Relaxed surfaces of Ir2B (P21/m)

Miller indices refer to the conventional cell with roughly a = 4.7 Å, b = 2.8 Å, c = 5.7 Å, beta = 98.0°. A slab's termination, or an adsorbate's site, needn't be the most stable one. Unless it was free, the lattice is the bulk crystal's, which may come from another functional.

A (100) slab (4 B and 8 Ir atoms), relaxed in r2SCAN:
12
Lattice="2.7677 0 0 0 5.6969 0 0 0 22.8913" pbc="T T F"
B 0.692 4.511 7.695
Ir 2.076 0.33 7.977
Ir 2.076 2.994 7.973
Ir 0.692 0.217 10.245
Ir 0.692 3.073 10.245
B 2.076 1.644 11.052
B 0.692 4.491 11.84
Ir 2.076 0.221 12.646
Ir 2.076 3.061 12.646
Ir 0.692 0.108 14.914
Ir 0.692 3.141 14.918
B 2.076 1.624 15.197

A (100) slab with N added as an adsorbate (12 B, 24 Ir and 1 N atoms), relaxed in r2SCAN with the first 18 atoms held:
37
Lattice="2.7677 5.6969 0 -5.5355 5.6969 0 0 0 22.8913" pbc="T T F"
B -2.076 4.511 6.445
B 0.692 4.511 6.445
B -2.076 10.208 6.445
Ir -0.692 2.994 6.723
Ir -3.46 6.027 6.727
Ir -0.692 6.027 6.727
Ir 2.076 6.027 6.727
Ir -3.46 8.691 6.723
Ir -0.692 8.691 6.723
Ir -2.076 3.073 8.995
Ir 0.692 3.073 8.995
Ir -4.844 5.914 8.995
Ir -2.076 5.914 8.995
Ir 0.692 5.914 8.995
Ir -2.076 8.77 8.995
B -0.692 1.644 9.802
B -3.46 7.341 9.802
B -0.692 7.341 9.802
B -2.062 4.487 10.588
B 0.692 4.492 10.597
B -2.09 10.194 10.588
Ir -0.702 3.074 11.401
Ir -3.469 5.926 11.368
Ir -0.699 5.932 11.415
Ir 2.086 5.909 11.402
Ir -3.453 8.748 11.415
Ir -0.683 8.755 11.368
B -0.631 7.295 13.174
B -3.52 7.385 13.175
Ir 0.641 3.158 13.684
Ir 0.743 5.825 13.685
Ir -2.148 5.875 13.716
Ir -2.003 8.805 13.715
Ir -2.073 3.125 13.758
Ir -4.846 5.859 13.758
B -0.692 1.643 14.187
N -3.461 4.491 14.464

A (100) slab with N added as an adsorbate (12 B, 24 Ir and 1 N atoms), relaxed in r2SCAN with the first 18 atoms held:
37
Lattice="2.7677 5.6969 0 -5.5355 5.6969 0 0 0 22.8913" pbc="T T F"
B -2.076 4.511 6.445
B 0.692 4.511 6.445
B -2.076 10.208 6.445
Ir -0.692 2.994 6.723
Ir -3.46 6.027 6.727
Ir -0.692 6.027 6.727
Ir 2.076 6.027 6.727
Ir -3.46 8.691 6.723
Ir -0.692 8.691 6.723
Ir -2.076 3.073 8.995
Ir 0.692 3.073 8.995
Ir -4.844 5.914 8.995
Ir -2.076 5.914 8.995
Ir 0.692 5.914 8.995
Ir -2.076 8.77 8.995
B -0.692 1.644 9.802
B -3.46 7.341 9.802
B -0.692 7.341 9.802
B -2.077 4.472 10.594
B 0.692 4.473 10.588
B -2.073 10.161 10.594
Ir -0.691 3.029 11.405
Ir -3.461 5.889 11.396
Ir -0.694 5.9 11.416
Ir 2.083 5.883 11.388
Ir -3.471 8.715 11.422
Ir -0.68 8.718 11.416
Ir -4.878 5.278 13.584
Ir -2.101 5.347 13.604
Ir 0.739 5.255 13.551
Ir -2.076 2.765 13.737
Ir -2.067 8.344 13.669
Ir 0.689 2.691 13.755
B -0.635 6.81 13.751
B -3.5 6.824 13.867
B 2.056 6.383 14.598
N -0.725 2.044 14.976

A (100) slab with O added as an adsorbate (12 B, 24 Ir and 1 O atoms), relaxed in r2SCAN with the first 18 atoms held:
37
Lattice="2.7677 5.6969 0 -5.5355 5.6969 0 0 0 22.8913" pbc="T T F"
B -2.076 4.511 6.445
B 0.692 4.511 6.445
B -2.076 10.208 6.445
Ir -0.692 2.994 6.723
Ir -3.46 6.027 6.727
Ir -0.692 6.027 6.727
Ir 2.076 6.027 6.727
Ir -3.46 8.691 6.723
Ir -0.692 8.691 6.723
Ir -2.076 3.073 8.995
Ir 0.692 3.073 8.995
Ir -4.844 5.914 8.995
Ir -2.076 5.914 8.995
Ir 0.692 5.914 8.995
Ir -2.076 8.77 8.995
B -0.692 1.644 9.802
B -3.46 7.341 9.802
B -0.692 7.341 9.802
B -2.076 4.459 10.593
B 0.692 4.47 10.587
B -2.074 10.167 10.582
Ir -0.677 3.018 11.434
Ir -3.456 5.872 11.394
Ir -0.695 5.886 11.404
Ir 2.079 5.881 11.41
Ir -3.458 8.705 11.398
Ir -0.705 8.709 11.441
Ir 0.729 2.639 13.635
Ir -4.779 5.278 13.579
Ir -2.129 5.294 13.588
Ir 0.682 5.298 13.591
Ir -2.06 2.64 13.671
B -0.726 6.827 13.741
Ir -2.132 8.345 13.659
B -0.653 1.073 13.785
B -3.463 6.491 14.622
O -3.463 7.65 15.29

A (100) slab (12 B and 24 Ir atoms), relaxed in r2SCAN with the first 18 atoms held:
36
Lattice="2.7677 5.6969 0 -5.5355 5.6969 0 0 0 22.8913" pbc="T T F"
B -2.076 4.511 6.445
B 0.692 4.511 6.445
B -2.076 10.208 6.445
Ir -0.692 2.994 6.723
Ir -3.46 6.027 6.727
Ir -0.692 6.027 6.727
Ir 2.076 6.027 6.727
Ir -3.46 8.691 6.723
Ir -0.692 8.691 6.723
Ir -2.076 3.073 8.995
Ir 0.692 3.073 8.995
Ir -4.844 5.914 8.995
Ir -2.076 5.914 8.995
Ir 0.692 5.914 8.995
Ir -2.076 8.77 8.995
B -0.692 1.644 9.802
B -3.46 7.341 9.802
B -0.692 7.341 9.802
B -2.076 4.492 10.592
B 0.692 4.492 10.592
B -2.076 10.189 10.592
Ir -0.692 3.063 11.4
Ir -3.46 5.92 11.4
Ir -0.692 5.92 11.4
Ir 2.076 5.92 11.4
Ir -3.46 8.76 11.4
Ir -0.692 8.76 11.4
Ir -2.073 3.158 13.67
Ir 0.695 3.157 13.67
Ir -4.846 5.818 13.669
Ir -2.079 5.818 13.669
Ir 0.689 5.818 13.669
Ir -2.074 8.855 13.67
B -0.692 1.639 13.94
B -3.46 7.336 13.942
B -0.692 7.336 13.939
